Relaxed structures: Al2Te3

In Al2Te3, a fraction x of the Al atoms was replaced by Ga. Every composition used one cell of 10 atoms with 4 of these sites, and the atoms and the lattice relaxed.

Al2Te3 (Cm), relaxed in PBEsol (our DFT code):
{"group": "Cm", "cell": {"a": 7.313, "b": 12.501, "c": 4.149, "beta": 124.55}, "sites": [["Al", "4b", 0.0014, 0.1605, 0.0015], ["Te", "2a", 0.2641, 0, 0.2638], ["Te", "4b", 0.2224, 0.3443, 0.2225]]}

Al2Te3 (started in Cm), relaxed in r2SCAN (our DFT code):
{"group": "Imm2", "cell": {"a": 4.195, "b": 12.688, "c": 6.152}, "sites": [["Al", "4d", 0, 0.3391, 0.9994], ["Te", "2b", 0, 0.5, 0.7504], ["Te", "4d", 0, 0.1613, 0.7695]]}

Al2Te3 (Cm), relaxed in LDA (CP2K):
{"group": "Cm", "cell": {"a": 7.259, "b": 12.404, "c": 4.121, "beta": 124.58}, "sites": [["Al", "4b", 0.0016, 0.1608, 0.0016], ["Te", "2a", 0.2641, 0, 0.2639], ["Te", "4b", 0.2222, 0.3447, 0.2223]]}

Al3GaTe6 (P1), relaxed in r2SCAN (our DFT code):
10
Lattice="2.0964 6.3387 3.0721 -2.0957 6.3374 -3.0699 -4.1915 0.0008 6.1415" pbc="T T T"
Al 0.003 10.63 0.006
Te -2.094 6.347 1.523
Te -2.095 2.031 1.659
Te -2.096 10.639 1.662
Ga -2.099 4.301 3.057
Al -2.094 8.383 3.069
Te -4.192 4.303 4.737
Te -4.192 8.378 4.73
Al -4.192 2.041 6.135
Te -2.095 6.333 7.681

AlGaTe3 (Cc), relaxed in r2SCAN (our DFT code):
{"group": "Cc", "cell": {"a": 7.427, "b": 12.663, "c": 7.426, "beta": 111.33}, "sites": [["Al", "4a", 0.2506, 0.0883, 0.4999], ["Ga", "4a", 0.2477, 0.4108, 0.5007], ["Te", "4a", 0.1247, 0.2489, 0.6268], ["Te", "4a", 0.1352, 0.0897, 0.1144], ["Te", "4a", 0.1359, 0.4094, 0.114]]}

AlGaTe3 (Cc), relaxed in LDA (CP2K):
{"group": "Cc", "cell": {"a": 7.236, "b": 12.382, "c": 7.235, "beta": 110.62}, "sites": [["Al", "4a", 0.2501, 0.0887, 0.5008], ["Ga", "4a", 0.247, 0.4113, 0.5004], ["Te", "4a", 0.1178, 0.2491, 0.6351], ["Te", "4a", 0.1393, 0.0956, 0.1104], ["Te", "4a", 0.1398, 0.403, 0.1092]]}

AlGa3Te6 (P1), relaxed in r2SCAN (our DFT code):
10
Lattice="2.093 6.3266 3.0597 -2.0937 6.3265 -3.059 -4.1857 0.0006 6.1181" pbc="T T T"
Te -2.093 6.334 1.517
Te -2.093 2.013 1.666
Te -2.094 10.635 1.667
Ga -2.095 4.286 3.051
Al -2.091 8.373 3.06
Te -4.186 4.318 4.728
Te -4.188 8.341 4.72
Ga -4.19 2.04 6.098
Ga -4.185 10.61 6.112
Te -2.091 6.32 7.619

Ga2Te3 (Cm), relaxed in LDA (CP2K):
{"group": "Cm", "cell": {"a": 7.207, "b": 12.361, "c": 4.117, "beta": 124.82}, "sites": [["Ga", "4b", 0.0023, 0.1618, 0.0028], ["Te", "2a", 0.2706, 0, 0.2683], ["Te", "4b", 0.2182, 0.3479, 0.2189]]}
